Relaxed structures: In0.1875Al0.4375Ga0.375As/In0.125Al0.1875Ga0.6875As0.8125P0.1875 on In0.375Al0.625As(001)

Each layer is strained to the substrate's lattice, and an alloy is one quasirandom cell.

Bulk In0.125Al0.1875Ga0.6875As0.8125P0.1875, strained in its (001) plane (3 Al, 13 As, 11 Ga, 2 In and 3 P atoms), relaxed in r2SCAN+rVV10:
32
Lattice="8.235 0 0 0 8.235 0 0 0 11.0404" pbc="T T T"
Ga 4.137 0.037 0.686
Al 8.216 0.042 0.68
Ga 4.138 4.085 0.689
Al 8.217 4.074 0.682
As 2.078 0.026 2.027
As 6.16 0.009 2.058
As 2.066 4.094 2.051
As 6.173 4.108 2.081
Ga 2.084 6.191 3.395
Ga 6.158 6.189 3.404
Ga 2.122 2.046 3.459
Ga 6.115 2.045 3.464
As 8.228 6.27 4.724
As 0.001 1.966 4.751
P 4.118 2.057 4.829
As 4.133 6.174 4.808
Ga 4.132 0.036 6.164
Ga 4.134 4.078 6.167
In 8.215 4.125 6.199
Al 8.218 8.228 6.193
As 2.063 8.165 7.516
As 6.167 0.024 7.601
As 2.161 4.186 7.601
As 6.073 4.093 7.682
Ga 2.087 6.194 8.98
Ga 6.151 6.191 8.984
In 2.07 2.039 9.065
Ga 6.15 2.044 9.074
P 8.132 2.058 10.434
As 0.002 6.176 10.358
As 4.119 6.192 10.384
P 4.208 2.049 10.455

A superlattice of the two layers (15 Al, 44 As, 26 Ga, 7 In and 4 P atoms), relaxed in r2SCAN:
96
Lattice="8.235 0 0 0 8.235 0 0 0 33.529" pbc="T T T"
Al 4.113 0.045 0.704
In 0.004 4.119 0.746
Al 4.113 4.072 0.666
In 0.004 8.233 0.749
As 2.166 0.009 2.216
As 6.067 0.01 2.21
As 2.185 4.107 2.179
As 6.048 4.108 2.172
Ga 2.114 2.078 3.581
Al 6.13 2.079 3.568
Ga 2.121 6.156 3.56
Ga 6.115 6.157 3.554
As 0 2.151 4.872
As 0 6.088 4.856
As 4.126 2.059 5.013
As 4.119 6.176 5.013
Ga 0.002 4.123 6.348
Al 4.119 0.001 6.383
Ga 4.119 4.119 6.377
In -0.001 8.233 6.366
As 2.166 0.003 7.843
As 6.068 0 7.848
As 2.071 4.117 7.759
As 6.168 4.119 7.762
Al 2.109 2.076 9.177
Al 6.13 2.078 9.172
Ga 2.111 6.159 9.17
Al 6.131 6.159 9.169
As 0.001 2.062 10.428
As 0.001 6.176 10.432
As 4.12 2.08 10.644
As 4.124 6.158 10.642
In 0.002 0 12.018
In 0.002 4.12 12.019
Al 4.12 8.232 12.027
Al 4.12 4.122 12.056
As 6.083 0 13.511
As 2.146 4.12 13.514
As 6.091 4.118 13.519
As 2.155 8.233 13.506
Ga 2.095 2.06 14.879
Al 6.156 2.06 14.877
Ga 2.085 6.176 14.888
Ga 6.157 6.176 14.89
As 0.007 2.059 16.229
As 4.123 2.067 16.276
As 0.005 6.177 16.26
As 4.119 6.168 16.287
Al 0.007 0.016 17.627
Ga 4.115 0.003 17.624
Al 0.007 4.103 17.631
Ga 4.115 4.114 17.662
As 2.079 0.009 19
As 6.161 0.017 18.982
As 2.061 4.11 19.035
As 6.179 4.102 19.017
Ga 6.158 6.192 20.343
Ga 2.122 2.044 20.417
Ga 6.116 2.044 20.41
Ga 2.079 6.192 20.382
As 8.233 1.964 21.706
As 8.214 6.271 21.687
P 4.122 2.057 21.784
As 4.141 6.175 21.767
Ga 4.135 0.038 23.123
Ga 4.137 4.076 23.128
Al 8.212 8.229 23.149
In 8.209 4.123 23.157
As 2.059 8.164 24.47
As 6.169 0.023 24.561
As 6.073 4.09 24.648
As 2.158 4.186 24.56
Ga 2.084 6.196 25.94
Ga 6.151 6.192 25.946
In 2.064 2.034 26.023
Ga 6.152 2.037 26.036
As 4.118 6.198 27.337
As 8.233 6.176 27.325
P 4.207 2.039 27.408
P 8.128 2.055 27.406
Ga 4.137 0.035 28.696
Al 8.21 0.039 28.695
Ga 4.138 4.082 28.663
Al 8.211 4.075 28.693
As 2.074 0.024 30.038
As 2.082 4.092 30.029
As 6.157 0.002 30.086
As 6.149 4.114 30.076
Ga 2.099 6.176 31.385
Ga 6.133 6.176 31.437
Ga 2.135 2.057 31.453
Ga 6.096 2.057 31.468
As 0.002 2.059 32.708
As 0.01 6.175 32.695
P 4.112 2.051 32.865
As 4.101 6.183 32.864
